Relaxed crystal structures

Ba4NiO5 (Immm), relaxed in r2SCAN:
{"group": "Immm", "cell": {"a": 3.907, "b": 3.924, "c": 23.99}, "sites": [["Ni", "2a", 0, 0, 0], ["O", "2b", 0, 0.5, 0.5], ["O", "4i", 0, 0, 0.0791], ["Ba", "4i", 0, 0, 0.4223], ["Ba", "4i", 0, 0, 0.1924], ["O", "4i", 0, 0, 0.3059]]}

Ba4NiO5 (I4/m), relaxed in r2SCAN:
{"group": "I4/m", "cell": {"a": 8.283, "c": 5.402}, "sites": [["Ni", "2a", 0, 0, 0], ["O", "2b", 0, 0, 0.5], ["Ba", "8h", 0.3957, 0.2075, 0], ["O", "8h", 0.0859, 0.2543, 0]]}

Ba4NiO5 (I4/m), no spin, relaxed in r2SCAN:
{"group": "I4/m", "cell": {"a": 8.03, "c": 5.72}, "sites": [["Ni", "2a", 0, 0, 0], ["O", "2b", 0, 0, 0.5], ["Ba", "8h", 0.3971, 0.2083, 0], ["O", "8h", 0.0839, 0.2414, 0]]}

Ba3NiO4 (Cmcm), relaxed in r2SCAN:
{"group": "Cmcm", "cell": {"a": 4.005, "b": 38.631, "c": 3.83}, "sites": [["Ni", "4c", 0, 0.0264, 0.25], ["O", "4c", 0, 0.9786, 0.25], ["O", "4c", 0, 0.0743, 0.25], ["Ba", "4c", 0, 0.4302, 0.25], ["Ba", "4c", 0, 0.1428, 0.25], ["O", "4c", 0, 0.3577, 0.25], ["O", "4c", 0, 0.2143, 0.25], ["Ba", "4c", 0, 0.2859, 0.25]]}

Ba8Bi2O11 (Cm), relaxed in r2SCAN:
{"group": "Cm", "cell": {"a": 5.893, "b": 24.648, "c": 5.904, "beta": 95.94}, "sites": [["Bi", "2a", 0, 0, 0], ["Bi", "2a", 0.547, 0, 0.5464], ["O", "2a", 0.2809, 0, 0.2627], ["O", "2a", 0.2593, 0, 0.7559], ["O", "2a", 0.7714, 0, 0.2735], ["O", "4b", 0.0274, 0.0937, 0.034], ["O", "4b", 0.5111, 0.093, 0.5135], ["Ba", "4b", 0.5035, 0.086, 0.0398], ["Ba", "4b", 0.0462, 0.0867, 0.4975], ["Ba", "4b", 0.0371, 0.1973, -0.0019], ["Ba", "4b", 0.5487, 0.1972, 0.5033], ["O", "4b", 0.4886, 0.1939, 0.0553], ["O", "4b", 0.004, 0.1947, 0.5437]]}

Ba8Bi2O11 (P21/c), relaxed in r2SCAN:
{"group": "P2_1/c", "cell": {"a": 5.904, "b": 24.635, "c": 5.9, "beta": 96.02}, "sites": [["Bi", "4e", 0.2733, 0, 0.2738], ["O", "2a", 0, 0, 0], ["O", "2b", 0.5, 0, 0], ["O", "2c", 0, 0, 0.5], ["O", "4e", 0.7636, 0.0936, 0.7574], ["O", "4e", 0.2429, 0.0931, 0.2392], ["Ba", "4e", 0.7692, 0.0859, 0.2303], ["Ba", "4e", 0.227, 0.0867, 0.7741], ["Ba", "4e", 0.7268, 0.1972, 0.7649], ["Ba", "4e", 0.2317, 0.1973, 0.2768], ["O", "4e", 0.7836, 0.1942, 0.2154], ["O", "4e", 0.271, 0.1945, 0.7314]]}

Ba8Bi2O11 (P21/c), relaxed in r2SCAN:
{"group": "P2_1/c", "cell": {"a": 7.878, "b": 4.328, "c": 25.213, "beta": 99.01}, "sites": [["Bi", "4e", 0.2729, 0, 0.0001], ["O", "2a", 0, 0, 0], ["O", "4e", 0.2422, 0.5, 0], ["O", "4e", 0.3035, 0.007, 0.0944], ["O", "4e", 0.7888, 0.0064, 0.0935], ["Ba", "4e", 0.0408, 0.4948, 0.0814], ["Ba", "4e", 0.5455, 0.4924, 0.0933], ["Ba", "4e", 0.3411, 0.9643, 0.1976], ["Ba", "4e", 0.8559, 0.967, 0.1964], ["O", "4e", 0.0961, 0.5341, 0.195], ["O", "4e", 0.5978, 0.5527, 0.1946]]}

Ba8Bi2O11 (P-1), relaxed in r2SCAN:
{"group": "P-1", "cell": {"a": 6.795, "b": 6.896, "c": 9.986, "alpha": 81.11, "beta": 91.34, "gamma": 99.69}, "sites": [["Bi", "2i", 0.4006, 0.7511, 0.0785], ["Ba", "2i", 0.8828, 0.5092, 0.173], ["Ba", "2i", 0.3399, 0.1996, 0.2637], ["Ba", "2i", 0.799, 0.9362, 0.3527], ["Ba", "2i", 0.2722, 0.6303, 0.4517], ["O", "2i", 0.2378, 0.4659, 0.0768], ["O", "2i", 0.1861, 0.8316, 0.2002], ["O", "2i", 0.3217, 0.8395, 0.8702], ["O", "2i", 0.5921, 0.5566, 0.3292], ["O", "2i", 0.0375, 0.2636, 0.4155], ["O", "1f", 0.5, 0, 0.5]]}
